Relaxed structures: Pm-3m BaMoO3(100) on Fm-3m RbF(100)

1 cell of BaMoO3(100) on 1 of RbF(100), with [001] along [011]; the film is strained by −1.9% and −1.9% in the plane and +1.7% along its normal. The learned potential PET-MAD placed the film on the substrate, for up to three pairs of terminations. DFT then relaxed up to 6 Å on each side of the interface, with the rest of the substrate held and the rest of the film rigid, and the same atoms of each slab alone.

The interface (3 Ba, 7 F, 3 Mo, 9 O and 7 Rb atoms), relaxed in r2SCAN+rVV10:
29
Lattice="3.9514 0 0 0 3.9514 0 0 0 43.2" pbc="T T F"
Rb 0 0.001 6.959
F 1.975 1.975 7.012
F 0.001 0.005 9.733
Rb 1.985 1.984 9.764
Rb 0 0 12.559
F 1.976 1.976 12.559
F 0 0 15.353
Rb 1.976 1.976 15.353
Rb 0 0 18.147
F 1.976 1.976 18.147
F 3.946 0.007 20.959
Rb 1.971 1.982 20.958
Rb 3.943 0.012 23.791
F 1.967 1.987 23.826
O 1.968 0.01 25.964
Mo 1.968 1.986 25.995
O 3.944 1.987 25.964
Ba 3.943 0.011 27.957
O 1.968 1.986 28.044
O 1.968 0.01 30.087
Mo 1.968 1.986 30.085
O 3.944 1.986 30.087
Ba 3.942 0.008 32.14
O 1.97 1.988 32.131
O 1.972 0.008 34.216
Mo 1.97 1.984 34.197
O 3.946 1.985 34.215
Ba 3.947 0.009 36.194
O 1.97 1.984 36.244

The slab of Fm-3m RbF(100) alone (7 F and 7 Rb atoms), relaxed in r2SCAN+rVV10:
14
Lattice="3.9514 0 0 0 3.9514 0 0 0 30.24" pbc="T T F"
Rb 0 0.001 6.725
F 1.975 1.975 6.778
F 0.001 0.005 9.5
Rb 1.985 1.984 9.53
Rb 0 0 12.325
F 1.976 1.976 12.325
F 0 0 15.119
Rb 1.976 1.976 15.119
Rb 0 0 17.913
F 1.976 1.976 17.913
F 0.001 0 20.734
Rb 1.977 1.975 20.706
F 1.978 1.974 23.462
Rb 0.002 3.95 23.515

The strained slab of Pm-3m BaMoO3(100) alone (3 Ba, 3 Mo and 9 O atoms), relaxed in r2SCAN+rVV10:
15
Lattice="3.9514 0 0 0 3.9514 0 0 0 24" pbc="T T F"
O 1.961 0.014 6.85
O 3.937 1.991 6.85
Mo 1.961 1.991 6.925
Ba 3.937 0.015 8.803
O 1.961 1.991 8.913
O 1.961 0.015 10.961
Mo 1.961 1.991 10.97
O 3.937 1.991 10.961
Ba 3.935 0.013 13.012
O 1.962 1.993 13.003
O 1.965 0.013 15.088
Mo 1.962 1.99 15.069
O 3.938 1.99 15.087
Ba 3.94 0.014 17.066
O 1.962 1.989 17.116

The interface (3 Ba, 7 F, 3 Mo, 9 O and 7 Rb atoms), relaxed in r2SCAN+rVV10:
29
Lattice="3.9514 0 0 0 3.9514 0 0 0 43.2" pbc="T T F"
Rb 0 0.001 6.658
F 1.975 1.975 6.711
F 0.001 0.005 9.432
Rb 1.985 1.984 9.463
Rb 0 0 12.258
F 1.976 1.976 12.258
F 0 0 15.052
Rb 1.976 1.976 15.052
Rb 0 0 17.846
F 1.976 1.976 17.846
F 3.912 3.922 20.647
Rb 1.936 1.946 20.666
F 1.923 1.917 23.547
Rb 3.899 3.893 23.473
O 3.896 3.888 26.248
Ba 1.92 1.913 26.321
O 3.896 1.912 28.327
O 1.92 3.888 28.327
Mo 3.895 3.888 28.319
Ba 1.92 1.912 30.39
O 3.896 3.888 30.442
O 3.898 1.912 32.481
O 1.92 3.888 32.48
Mo 3.895 3.888 32.46
O 3.897 3.885 34.531
Ba 1.917 1.911 34.57
Mo 3.895 3.891 36.486
O 3.897 1.911 36.572
O 1.919 3.888 36.571

The strained slab of Pm-3m BaMoO3(100) alone (3 Ba, 3 Mo and 9 O atoms), relaxed in r2SCAN+rVV10:
15
Lattice="3.9514 0 0 0 3.9514 0 0 0 24" pbc="T T F"
Ba 1.924 1.907 6.837
O 3.9 3.882 6.799
Mo 3.899 3.883 8.848
O 3.899 1.907 8.861
O 1.923 3.883 8.861
Ba 1.923 1.907 10.933
O 3.899 3.883 10.989
O 3.901 1.907 13.025
O 1.923 3.883 13.024
Mo 3.898 3.883 13.004
Ba 1.92 1.906 15.114
O 3.9 3.88 15.075
Mo 3.898 3.886 17.03
O 3.901 1.906 17.117
O 1.922 3.883 17.115
